Relaxed structures from a DFT study of an O vacancy holding one H in amorphous In-Zn oxide (In:Zn = 5:1)

They can include metastable forms and reference structures, such as a clean host or a free molecule. Learned potentials proposed many of the starting structures, and made any amorphous part.

A periodic cell (HIn60O101Zn12, charge +1), relaxed in HSE06:
174
Lattice="13.2377 0 0 0 13.2377 0 0 0 13.2377" pbc="T T T"
O 4.871 6.044 0.014
In 3.201 12.837 0.032
O 9.579 1.782 0.108
O 12.288 4.275 0.133
O 11.484 7.279 0.108
In 4.894 8.077 0.119
In 2.809 4.813 0.414
O 5.082 11.932 0.398
O 12.309 0.757 0.588
H 8.713 8.61 0.561
O 6.768 1.666 0.687
In 7.112 12.886 0.732
In 13.019 6.122 0.828
O 3.22 9.101 0.902
O 3.682 1.28 1.018
In 13.195 2.616 1.025
In 8.695 6.184 1.001
In 11.525 9.345 0.952
Zn 0.69 11.348 1.15
O 9.141 12.114 1.101
O 7.525 4.318 1.19
O 4.441 3.772 1.381
In 10.458 0.502 1.455
O 1.787 6.311 1.621
O 5.86 9.229 1.575
O 1.694 3.512 1.827
In 5.658 5.348 1.862
O 9.402 9.191 1.925
O 12.222 11.132 2.006
O 2.497 11.737 2.025
In 4.548 10.823 2.188
O 7.154 6.798 2.32
O 6.72 11.83 2.53
In 7.192 2.755 2.599
In 2.76 7.941 2.596
O 12.003 8.292 2.642
In 3.489 2.399 2.714
O 12 2.743 2.729
O 9.758 6.127 2.771
In 8.386 10.734 2.836
O 12.719 5.575 2.883
O 8.057 0.919 3.13
O 4.357 6.615 3.059
In 10.95 4.465 3.286
O 10.923 0.312 3.444
In 5.909 8.217 3.406
O 5.418 1.857 3.532
In 1.347 4.689 3.511
In 10.197 8.225 3.613
O 9.038 3.559 3.715
O 6.319 4.444 3.743
O 4.091 9.319 3.753
O 2.089 1.359 3.926
O 1.434 8.819 3.874
In 11.762 11.633 3.94
In 7.956 5.699 4.024
O 4.539 12.078 3.997
In 2.43 12.552 3.968
In 6.302 0.053 4.054
In 13.158 7.43 4.101
In 12.829 1.535 4.186
O 3.291 4.005 4.268
O 9.874 10.644 4.305
In 9.465 1.586 4.477
O 7.044 9.699 4.527
O 0.123 12.859 4.637
O 1.316 6.172 4.901
O 0.517 3.294 5.049
In 4.598 5.624 5.027
O 8.965 7.295 5.044
O 6.33 6.943 5.066
Zn 5.46 2.673 5.333
O 11.007 5.014 5.295
O 11.597 8.06 5.334
Zn 5.553 10.898 5.31
O 11.275 2.176 5.538
In 2.721 9.385 5.453
O 2.089 11.365 5.604
O 7.345 2.105 5.793
In 2.389 2.669 5.807
O 6.741 12.411 5.916
O 9.463 0.111 6.004
O 11.875 11.118 6.121
In 7.53 8.399 6.152
O 4.11 1.641 6.273
O 3.556 7.14 6.261
In 12.318 3.927 6.409
In 10.38 6.557 6.42
In 9.644 11.266 6.359
O 5.565 4.328 6.453
O 4.558 9.936 6.626
In 0.55 12.323 6.729
In 1.751 6.183 6.943
O 1.059 8.575 6.855
In 7.713 3.742 7.021
In 12.285 9.256 6.964
O 2.689 4.319 7.149
In 7.65 0.521 7.238
O 1.376 1.122 7.201
O 9.079 9.43 7.162
In 10.645 1.311 7.331
O 8.734 5.517 7.354
O 13 5.593 7.378
Zn 4.794 8.065 7.399
Zn 3.305 0.779 7.77
O 6.624 7.767 7.914
O 8.902 2.211 7.981
O 11.2 7.618 7.959
O 12.176 0.128 8.094
O 11.782 2.941 8.189
In 4.454 4.006 8.26
O 1.191 11.107 8.315
O 9.208 12.223 8.3
Zn 4.658 10.832 8.393
In 1.846 9.065 8.723
In 0.214 1.784 8.915
O 6.716 4.129 8.862
O 11.548 10.153 8.865
O 3.71 12.5 8.881
In 7.455 6.147 8.961
O 3.903 8.954 8.98
O 1.388 6.946 9.121
In 9.898 8.885 9.095
O 3.974 2.179 9.163
In 12.546 6.515 9.171
O 6.884 0.721 9.28
In 11.14 12.121 9.402
O 4.183 5.518 9.716
O 6.019 11.291 9.72
Zn 5.002 0.496 9.838
Zn 10.673 3.399 9.769
Zn 7.38 2.577 9.92
O 1.166 3.461 9.868
In 7.919 12.072 9.999
O 9.032 7.188 10.065
In 2 11.861 10.101
O 1.369 0.593 10.247
Zn 4.756 7.854 10.329
O 11.636 5.066 10.405
O 8.771 9.997 10.532
O 11.739 7.959 10.58
O 1.207 9.734 10.553
In 2.436 5.964 10.661
O 6.373 6.72 10.681
O 11.958 1.925 10.793
O 9.135 2.814 10.76
In 2.661 2.277 10.884
O 12.488 11.905 10.951
O 9.787 12.725 10.965
In 7.648 8.346 11.25
In 12.476 9.825 11.22
Zn 5.371 5.033 11.387
In 13.118 3.833 11.493
O 4.184 0.838 11.618
Zn 10.189 1.316 11.566
In 10.56 6.518 11.621
O 3.261 7.692 11.637
O 3.342 11.087 11.598
O 6.436 3.355 11.653
In 5.443 11.113 11.716
O 5.769 9.073 11.755
In 13.202 0.424 11.954
O 3.639 3.832 11.961
O 7.444 11.861 12.136
O 1.218 5.456 12.223
In 2.201 9.398 12.351
In 9.628 11.113 12.436
O 1.051 2.261 12.457
O 9.241 5.241 12.52
In 8.296 3.329 12.712
O 1.299 12.312 12.8
In 5.005 2.356 12.988
O 8.543 7.952 13.071
O 0.22 9.602 13.144

A periodic cell (HIn60O101Zn12, charge +1), relaxed in r2SCAN:
174
Lattice="13.2377 0 0 0 13.2377 0 0 0 13.2377" pbc="T T T"
O 4.923 6.141 0.025
In 3.163 12.852 0.043
O 0.312 9.523 0.089
O 9.489 1.012 0.247
O 12.099 4.276 0.172
O 11.322 7.326 0.342
In 5.197 8.148 0.265
In 2.834 4.975 0.406
O 4.995 11.968 0.393
O 12.521 0.784 0.627
O 6.803 1.744 0.667
In 13.019 6.128 0.706
In 7.653 13.099 0.746
O 3.442 9.127 0.876
O 3.565 1.357 0.99
In 13.216 2.702 1.039
Zn 0.737 11.343 1.018
In 9.009 7.036 1.07
In 11.572 9.353 1.122
O 9.255 11.602 1.112
O 4.456 3.827 1.316
O 7.591 4.324 1.319
In 10.834 13.1 1.379
O 1.793 6.439 1.569
O 6.159 9.391 1.669
O 1.71 3.639 1.802
In 5.777 5.354 1.813
O 12.145 11.372 1.765
O 2.463 11.763 1.981
O 9.482 8.921 2.075
In 4.654 10.926 2.173
O 7.203 6.905 2.258
O 6.774 11.944 2.412
In 7.258 2.748 2.63
In 2.818 8.018 2.559
In 8.173 10.457 2.643
In 3.513 2.47 2.705
O 12.097 2.803 2.789
O 12.713 5.803 2.834
O 9.829 6.221 2.84
O 4.402 6.649 3.008
O 8.126 0.884 3.1
O 12.045 9.083 3.138
In 10.981 4.525 3.202
O 11.117 0.158 3.415
In 5.92 8.21 3.446
O 5.455 1.873 3.548
In 1.333 4.78 3.495
O 9.112 3.49 3.675
O 4.17 9.397 3.738
O 6.363 4.492 3.756
O 2.112 1.361 3.898
In 8.058 5.702 3.928
O 1.525 8.892 3.879
In 6.399 0.047 4.02
In 10.193 8.448 3.985
In 11.874 11.376 3.954
O 4.604 12.122 4.027
In 2.443 12.509 3.975
In 13.005 1.437 4.099
In 13.185 7.568 4.093
O 3.311 4.048 4.239
In 9.729 1.519 4.259
O 9.778 10.645 4.252
O 7.084 9.7 4.545
O 0.275 12.707 4.527
O 1.312 6.247 4.897
O 0.582 3.332 4.966
In 4.618 5.633 5
O 6.331 6.933 5.07
O 8.979 7.223 5.185
Zn 5.464 2.687 5.346
O 10.936 4.876 5.271
Zn 5.541 10.882 5.302
O 11.469 2.054 5.475
O 11.651 7.934 5.473
In 2.795 9.338 5.527
O 2.278 11.364 5.706
In 2.405 2.697 5.783
O 9.45 0.223 5.938
O 7.263 2.081 5.933
O 6.965 12.289 5.891
O 12.083 11.032 6.088
In 8.992 11.373 6.087
O 3.559 7.198 6.244
In 7.473 8.31 6.197
O 4.117 1.668 6.299
In 12.362 3.868 6.327
O 5.563 4.354 6.451
In 10.477 6.416 6.499
O 4.676 9.916 6.689
In 0.601 12.228 6.717
O 1.079 8.558 6.907
In 7.758 3.732 7.045
In 1.695 6.238 6.951
O 8.983 9.505 7.042
O 1.372 1.117 7.131
O 2.624 4.348 7.137
In 12.276 9.238 7.064
In 10.722 1.282 7.243
In 7.696 0.592 7.334
O 12.845 5.63 7.293
O 8.78 5.469 7.44
Zn 4.762 8.03 7.497
Zn 3.285 0.773 7.757
O 6.6 7.749 7.996
O 12.203 0.078 8.095
O 9.098 2.311 8.12
O 11.128 7.637 8.052
O 11.841 2.918 8.152
In 4.43 4.005 8.225
O 9.021 12.231 8.192
O 1.117 11.082 8.421
Zn 4.596 10.818 8.458
In 0.254 1.817 8.835
O 6.702 4.067 8.876
In 9.701 8.94 8.942
In 1.753 9.019 8.857
O 3.627 12.501 8.871
In 7.419 6.08 8.97
O 3.839 8.959 9.023
O 11.481 10.087 9.018
O 1.311 6.866 9.085
O 3.922 2.188 9.163
In 12.465 6.4 9.189
In 11.009 12.075 9.227
O 6.865 0.809 9.331
Zn 10.459 3.239 9.639
O 4.121 5.579 9.597
Zn 4.967 0.423 9.848
O 5.897 11.499 9.788
O 1.119 3.591 9.881
O 9.002 7.194 9.978
In 7.875 12.119 10.041
Zn 7.252 2.603 10.071
O 1.323 0.635 10.204
In 1.997 11.849 10.192
O 11.396 4.954 10.356
Zn 4.588 7.734 10.37
O 8.571 10.016 10.362
In 2.293 5.711 10.587
O 6.294 6.653 10.665
O 1.053 9.744 10.671
O 11.939 7.713 10.773
O 9.783 12.692 10.842
O 11.818 1.937 10.854
In 2.636 2.339 10.884
O 9.024 2.833 11.004
In 7.544 8.267 11.144
O 12.239 11.977 11.128
Zn 5.241 5.1 11.371
In 12.332 9.696 11.383
In 12.912 3.832 11.474
H 11.358 12.127 11.528
O 4.134 0.889 11.612
In 10.457 6.538 11.588
O 3.063 7.493 11.559
O 3.35 10.95 11.554
Zn 10.063 1.243 11.669
O 6.312 3.459 11.688
O 5.679 9.046 11.711
In 5.442 11.118 11.801
In 13.233 0.568 11.924
O 3.509 4.053 11.863
O 1.016 5.459 12.248
O 7.472 11.83 12.201
O 1.036 2.383 12.416
In 2.248 9.249 12.35
In 9.316 10.569 12.439
O 1.313 12.3 12.578
In 8.177 3.681 12.735
O 8.989 5.659 12.666
O 8.691 8.529 12.796
In 5.006 2.333 13.022

A periodic cell (HIn60O101Zn12, charge +1), relaxed in HSE06:
174
Lattice="13.2377 0 0 0 13.2377 0 0 0 13.2377" pbc="T T T"
O 4.895 6.095 0.028
In 4.967 8.114 0.145
O 0.268 9.581 0.065
In 3.152 12.881 0.063
O 12.148 4.248 0.171
O 9.513 0.953 0.253
O 11.37 7.323 0.347
In 2.836 4.92 0.434
O 4.936 11.924 0.374
O 12.537 0.763 0.625
O 6.785 1.658 0.719
In 13.025 6.09 0.724
In 7.694 13.06 0.733
O 3.295 9.126 0.879
O 3.59 1.352 1.021
In 13.234 2.676 1.041
Zn 0.726 11.374 1.04
In 9.024 7.049 1.088
In 11.598 9.336 1.144
O 9.294 11.579 1.121
O 4.473 3.803 1.319
O 7.565 4.274 1.284
In 10.861 13.082 1.387
O 1.795 6.393 1.569
O 5.99 9.291 1.563
O 1.72 3.613 1.821
In 5.787 5.344 1.8
O 12.15 11.353 1.833
O 2.451 11.78 1.994
O 9.469 8.92 2.107
In 4.616 10.871 2.141
O 7.222 6.88 2.239
O 6.792 11.886 2.372
In 7.281 2.723 2.621
In 2.809 7.972 2.565
In 3.542 2.467 2.729
In 8.252 10.505 2.698
O 12.161 2.816 2.805
O 12.715 5.765 2.84
O 9.828 6.177 2.829
O 4.402 6.622 2.992
O 8.118 0.856 3.13
O 12.045 9.009 3.13
In 10.984 4.496 3.232
O 11.109 0.165 3.418
In 5.915 8.203 3.366
In 1.319 4.741 3.512
O 5.478 1.869 3.569
O 9.146 3.438 3.648
O 6.399 4.483 3.736
O 4.155 9.367 3.729
O 2.147 1.372 3.916
In 8.051 5.721 3.902
O 1.523 8.802 3.896
In 6.38 0.013 3.96
In 10.206 8.456 3.999
In 11.883 11.423 3.987
O 4.606 12.094 3.973
In 2.454 12.532 3.965
In 13.004 1.463 4.139
In 13.166 7.514 4.106
O 3.312 4.055 4.245
In 9.717 1.491 4.277
O 9.799 10.653 4.295
O 7.082 9.682 4.491
O 0.281 12.755 4.54
O 1.244 6.178 4.935
O 0.59 3.312 5.017
In 4.631 5.635 4.989
O 6.324 6.947 5.01
O 8.978 7.222 5.165
O 10.961 4.895 5.291
Zn 5.538 10.863 5.263
Zn 5.488 2.676 5.373
O 11.449 2.084 5.478
O 11.642 7.927 5.481
In 2.786 9.332 5.502
O 2.265 11.347 5.651
In 2.426 2.713 5.795
O 6.963 12.296 5.853
O 9.463 0.216 5.967
O 7.277 2.1 5.988
O 12.163 11.014 6.061
In 8.943 11.375 6.106
O 3.535 7.19 6.216
In 7.456 8.297 6.153
O 4.115 1.681 6.303
In 12.375 3.894 6.356
O 5.552 4.371 6.459
In 10.449 6.423 6.502
O 4.664 9.933 6.67
In 0.635 12.225 6.705
O 1.068 8.556 6.929
In 1.693 6.237 6.968
In 12.271 9.229 7.049
O 8.929 9.501 7.035
O 1.374 1.098 7.149
In 7.759 3.737 7.091
In 10.72 1.321 7.245
O 2.626 4.357 7.152
In 7.704 0.593 7.345
O 12.868 5.63 7.346
O 8.76 5.48 7.433
Zn 4.736 8.05 7.455
Zn 3.286 0.815 7.779
O 6.57 7.721 7.933
O 11.114 7.636 8.042
O 12.171 0.093 8.091
O 9.102 2.314 8.14
O 11.852 2.922 8.157
In 4.42 4.045 8.235
O 8.968 12.212 8.188
O 1.177 11.102 8.404
Zn 4.605 10.832 8.454
In 0.252 1.797 8.838
O 6.703 4.1 8.897
In 9.687 8.949 8.927
In 1.746 9.04 8.854
O 11.441 10.12 8.928
O 3.664 12.533 8.868
In 7.412 6.114 8.96
O 3.825 8.966 8.995
O 1.316 6.887 9.13
O 3.933 2.229 9.175
In 12.466 6.438 9.208
In 10.98 12.088 9.2
O 6.872 0.811 9.337
O 4.117 5.618 9.609
Zn 10.507 3.258 9.681
O 5.902 11.497 9.812
Zn 4.975 0.455 9.863
O 1.094 3.52 9.876
O 8.984 7.213 9.966
Zn 7.266 2.609 10.069
In 7.871 12.1 10.055
O 1.328 0.626 10.212
In 2.03 11.877 10.159
Zn 4.623 7.769 10.325
O 11.423 5 10.392
O 8.577 10.005 10.369
O 1.006 9.754 10.648
In 2.334 5.811 10.654
O 6.31 6.664 10.67
O 11.892 7.787 10.74
O 9.772 12.719 10.801
O 11.817 1.954 10.883
In 2.637 2.365 10.883
O 9.03 2.859 11.021
O 12.222 12.011 11.104
In 7.564 8.261 11.189
Zn 5.237 5.096 11.377
In 12.303 9.744 11.403
In 12.944 3.839 11.473
O 3.345 10.938 11.496
H 11.336 12.171 11.48
O 4.13 0.926 11.628
In 10.46 6.607 11.597
O 3.143 7.585 11.619
Zn 10.061 1.252 11.68
O 6.309 3.449 11.709
O 5.703 9.046 11.699
O 3.464 4.1 11.845
In 5.44 11.101 11.805
In 0.009 0.569 11.922
O 1.01 5.491 12.23
O 7.489 11.794 12.215
In 2.188 9.325 12.328
O 1.05 2.375 12.426
In 9.358 10.554 12.436
O 1.326 12.308 12.594
In 8.182 3.773 12.687
O 9.02 5.695 12.676
O 8.809 8.494 12.763
In 5.044 2.297 13.057

A periodic cell (HIn60O101Zn12, charge +1), relaxed in r2SCAN:
174
Lattice="13.2377 0 0 0 13.2377 0 0 0 13.2377" pbc="T T T"
O 4.989 6.1 0.043
In 3.131 12.857 0.041
O 0.293 9.58 0.106
O 12.15 4.256 0.217
In 5.063 8.133 0.188
O 9.448 0.998 0.269
O 11.33 7.326 0.311
O 4.973 11.983 0.386
O 12.452 0.84 0.609
In 3.027 5.022 0.572
O 6.801 1.701 0.702
In 13.031 6.122 0.671
In 7.638 13.051 0.709
O 3.397 9.171 0.9
O 3.513 1.37 1.012
In 0.066 2.689 1.032
In 9.047 7.047 1.058
In 11.585 9.334 1.133
Zn 0.73 11.366 1.089
O 9.271 11.567 1.051
O 7.652 4.279 1.333
O 1.812 6.551 1.305
O 4.57 3.78 1.353
In 10.817 13.093 1.375
O 6.113 9.332 1.603
O 1.785 3.701 1.813
In 5.882 5.343 1.822
O 12.12 11.366 1.793
O 2.471 11.756 2.018
O 9.497 8.913 2.069
In 4.63 10.889 2.148
O 7.266 6.896 2.273
O 6.778 11.907 2.377
In 7.279 2.712 2.641
In 2.796 7.99 2.554
In 8.189 10.445 2.612
In 3.545 2.456 2.746
O 12.768 5.826 2.814
O 9.872 6.221 2.826
O 12.337 2.92 2.858
O 4.385 6.593 2.945
O 8.128 0.848 3.126
O 12.047 9.055 3.147
In 11.021 4.527 3.167
O 11.139 0.201 3.405
In 5.913 8.186 3.395
O 5.471 1.848 3.581
O 9.178 3.462 3.627
In 1.234 4.646 3.577
O 4.16 9.351 3.728
O 6.422 4.47 3.765
O 2.126 1.36 3.926
In 8.117 5.683 3.931
O 1.516 8.868 3.873
In 6.403 0 4.004
In 10.198 8.461 4.003
In 11.867 11.381 3.964
O 4.618 12.079 4.017
In 2.463 12.508 3.996
In 13.011 1.419 4.145
In 13.182 7.549 4.131
O 9.769 10.656 4.239
In 9.718 1.507 4.28
O 3.312 4.015 4.273
O 7.071 9.675 4.502
O 0.278 12.693 4.534
O 1.342 6.213 4.867
In 4.62 5.609 4.993
O 6.32 6.917 5.03
O 0.597 3.278 5.096
O 10.945 4.914 5.242
O 8.989 7.214 5.188
Zn 5.554 10.855 5.307
Zn 5.479 2.645 5.389
O 11.443 2.042 5.49
O 11.651 7.958 5.511
In 2.792 9.33 5.516
O 2.276 11.355 5.712
In 2.445 2.667 5.842
O 9.445 0.216 5.941
O 7.3 2.095 5.94
O 6.972 12.27 5.889
O 12.062 11.022 6.081
In 9.02 11.385 6.104
O 3.576 7.18 6.23
In 7.452 8.295 6.157
O 4.146 1.612 6.344
In 12.297 3.844 6.342
O 5.567 4.337 6.464
In 10.494 6.433 6.523
O 4.654 9.923 6.696
In 0.587 12.219 6.716
In 1.711 6.226 6.931
O 1.091 8.521 6.872
O 8.96 9.502 6.998
O 1.38 1.1 7.14
In 7.746 3.745 7.079
In 12.304 9.255 7.115
O 2.653 4.35 7.157
O 12.848 5.618 7.245
In 7.674 0.586 7.337
In 10.698 1.252 7.273
O 8.793 5.474 7.461
Zn 4.761 8.041 7.484
Zn 3.269 0.765 7.815
O 6.601 7.741 7.969
O 12.212 0.083 8.071
O 9.087 2.32 8.139
O 11.156 7.619 8.122
O 11.81 2.914 8.168
O 9.038 12.283 8.217
In 4.436 4.043 8.264
O 1.06 10.993 8.373
Zn 4.5 10.841 8.469
In 0.252 1.831 8.825
In 1.748 8.986 8.84
O 6.692 4.101 8.91
In 9.661 8.991 8.893
O 3.506 12.481 8.928
In 7.437 6.111 8.989
O 3.83 8.941 9.022
O 11.436 10.094 9.009
O 1.311 6.845 9.057
O 3.903 2.232 9.203
In 12.486 6.274 9.163
O 6.81 0.821 9.32
In 11.112 12.116 9.363
Zn 10.37 3.219 9.633
O 4.112 5.613 9.654
O 5.837 11.547 9.773
Zn 4.898 0.394 9.87
O 1.041 3.621 9.874
O 9.01 7.258 9.972
In 7.844 12.14 10.018
Zn 7.17 2.597 10.091
O 1.339 0.718 10.222
In 1.742 11.844 10.216
O 11.251 4.985 10.325
Zn 4.595 7.713 10.34
O 8.52 10.045 10.318
In 2.252 5.771 10.661
O 6.325 6.683 10.69
O 1.029 9.632 10.673
O 12.093 7.706 10.832
O 12.656 12.014 10.802
O 11.722 1.955 10.855
In 2.588 2.394 10.908
O 9.778 12.608 10.919
O 8.945 2.779 11.019
In 7.548 8.327 11.185
In 12.803 3.856 11.449
Zn 5.212 5.119 11.378
H 12.801 7.264 11.378
In 12.332 9.981 11.42
O 4.107 0.932 11.635
In 10.373 6.622 11.569
O 3.25 11.012 11.564
Zn 10.032 1.198 11.696
O 6.232 3.463 11.722
O 3.142 7.513 11.66
O 5.668 9.078 11.697
O 0.498 5.841 11.833
In 5.374 11.142 11.776
In 13.142 0.553 11.9
O 3.298 4.225 11.899
O 7.433 11.832 12.165
In 9.419 10.696 12.304
O 0.969 2.419 12.382
In 2.215 9.274 12.367
In 8.157 3.678 12.723
O 8.964 5.655 12.665
O 8.931 8.511 12.672
O 1.248 12.366 12.698
In 5.022 2.258 13.068

A periodic cell (HIn60O101Zn12, charge +1), relaxed in HSE06:
174
Lattice="13.2377 0 0 0 13.2377 0 0 0 13.2377" pbc="T T T"
O 4.965 6.086 0.048
In 4.964 8.114 0.136
O 0.28 9.614 0.103
In 3.133 12.893 0.062
O 12.183 4.242 0.201
O 9.477 0.936 0.271
O 11.352 7.338 0.323
O 4.921 11.936 0.368
O 12.475 0.826 0.61
In 3.019 4.981 0.588
O 6.792 1.633 0.746
In 13.028 6.103 0.669
In 7.678 13.024 0.698
O 3.319 9.151 0.89
In 0.072 2.68 1.03
O 3.561 1.362 1.054
In 9.066 7.072 1.07
Zn 0.738 11.383 1.097
O 9.309 11.539 1.05
In 11.61 9.322 1.166
O 7.62 4.245 1.293
O 1.808 6.511 1.302
O 4.574 3.774 1.356
In 10.848 13.071 1.374
O 6.007 9.287 1.555
O 1.789 3.676 1.83
In 5.885 5.338 1.811
O 12.133 11.35 1.836
O 2.467 11.768 2.03
O 9.498 8.914 2.116
In 4.595 10.855 2.127
O 7.261 6.9 2.236
O 6.8 11.875 2.344
In 2.794 7.952 2.541
In 7.318 2.698 2.632
In 8.244 10.482 2.646
In 3.573 2.463 2.772
O 12.755 5.8 2.804
O 9.846 6.165 2.804
O 12.392 2.938 2.872
O 4.387 6.578 2.943
O 8.124 0.826 3.15
In 11.01 4.501 3.19
O 12.051 9.019 3.159
O 11.149 0.197 3.397
In 5.903 8.192 3.352
O 5.498 1.859 3.601
O 9.227 3.383 3.577
In 1.205 4.607 3.581
O 6.471 4.471 3.743
O 4.143 9.335 3.715
O 2.162 1.37 3.944
In 8.094 5.74 3.902
O 1.522 8.775 3.879
In 10.211 8.514 4.046
In 11.885 11.424 3.988
O 4.62 12.068 3.971
In 2.474 12.53 3.988
In 6.387 13.223 3.951
In 13.162 7.502 4.126
In 13.017 1.44 4.171
In 9.724 1.467 4.283
O 3.31 4.027 4.278
O 9.783 10.681 4.279
O 7.07 9.668 4.474
O 0.291 12.735 4.541
O 1.261 6.146 4.9
In 4.623 5.616 4.989
O 6.322 6.928 4.982
O 0.6 3.258 5.13
O 8.998 7.229 5.171
O 10.944 4.907 5.259
Zn 5.542 10.854 5.283
Zn 5.5 2.647 5.413
O 11.437 2.046 5.492
O 11.649 7.942 5.515
In 2.779 9.321 5.491
O 2.267 11.338 5.661
In 2.457 2.687 5.849
O 6.954 12.291 5.855
O 9.453 0.21 5.958
O 7.305 2.115 6.004
O 12.158 10.997 6.049
In 7.443 8.288 6.127
In 8.947 11.396 6.119
O 3.552 7.173 6.203
O 4.141 1.647 6.364
In 12.299 3.849 6.355
O 5.556 4.362 6.471
In 10.48 6.429 6.52
O 4.634 9.937 6.678
In 0.625 12.208 6.711
In 1.697 6.222 6.937
O 1.085 8.53 6.893
O 8.921 9.505 6.99
In 7.756 3.752 7.119
In 12.3 9.241 7.095
O 1.379 1.081 7.155
O 2.646 4.361 7.168
In 10.699 1.265 7.27
O 12.84 5.609 7.272
In 7.672 0.592 7.353
O 8.775 5.492 7.452
Zn 4.733 8.061 7.451
Zn 3.265 0.806 7.839
O 6.575 7.719 7.914
O 12.183 0.082 8.079
O 11.14 7.618 8.111
O 9.107 2.327 8.159
O 11.827 2.9 8.162
O 8.952 12.269 8.201
In 4.424 4.069 8.264
O 1.123 11.019 8.379
Zn 4.497 10.853 8.471
In 0.251 1.809 8.826
In 1.74 8.998 8.846
O 6.699 4.13 8.922
In 9.652 9.003 8.876
O 11.407 10.121 8.918
O 3.54 12.514 8.932
In 7.428 6.142 8.975
O 3.816 8.942 9.002
O 1.305 6.851 9.065
O 3.907 2.271 9.22
In 12.477 6.291 9.166
O 6.81 0.827 9.334
In 11.129 12.112 9.377
Zn 10.397 3.216 9.649
O 4.104 5.625 9.667
O 5.842 11.538 9.796
Zn 4.902 0.42 9.891
O 1.022 3.574 9.872
O 9.004 7.275 9.967
In 7.837 12.123 10.023
Zn 7.174 2.607 10.095
O 1.348 0.717 10.227
In 1.769 11.865 10.206
O 11.264 4.998 10.334
Zn 4.611 7.737 10.321
O 8.527 10.031 10.323
In 2.26 5.831 10.688
O 6.337 6.698 10.683
O 0.99 9.619 10.667
O 12.079 7.709 10.831
O 12.666 12.023 10.81
O 11.725 1.96 10.878
In 2.585 2.417 10.909
O 9.771 12.614 10.882
O 8.945 2.798 11.038
In 7.56 8.325 11.21
In 12.824 3.856 11.441
Zn 5.195 5.124 11.382
H 12.787 7.27 11.37
In 12.331 10.013 11.468
O 3.245 10.989 11.511
In 10.377 6.646 11.558
O 4.103 0.971 11.659
Zn 10.027 1.2 11.699
O 6.228 3.469 11.739
O 3.164 7.564 11.664
O 5.681 9.07 11.7
O 0.495 5.853 11.823
In 5.369 11.122 11.777
In 13.163 0.558 11.901
O 3.253 4.259 11.895
O 7.444 11.811 12.172
In 2.19 9.312 12.346
In 9.435 10.685 12.296
O 0.98 2.412 12.39
In 8.155 3.77 12.675
O 8.982 5.701 12.669
O 8.946 8.517 12.682
O 1.277 12.378 12.703
In 5.06 2.24 13.101
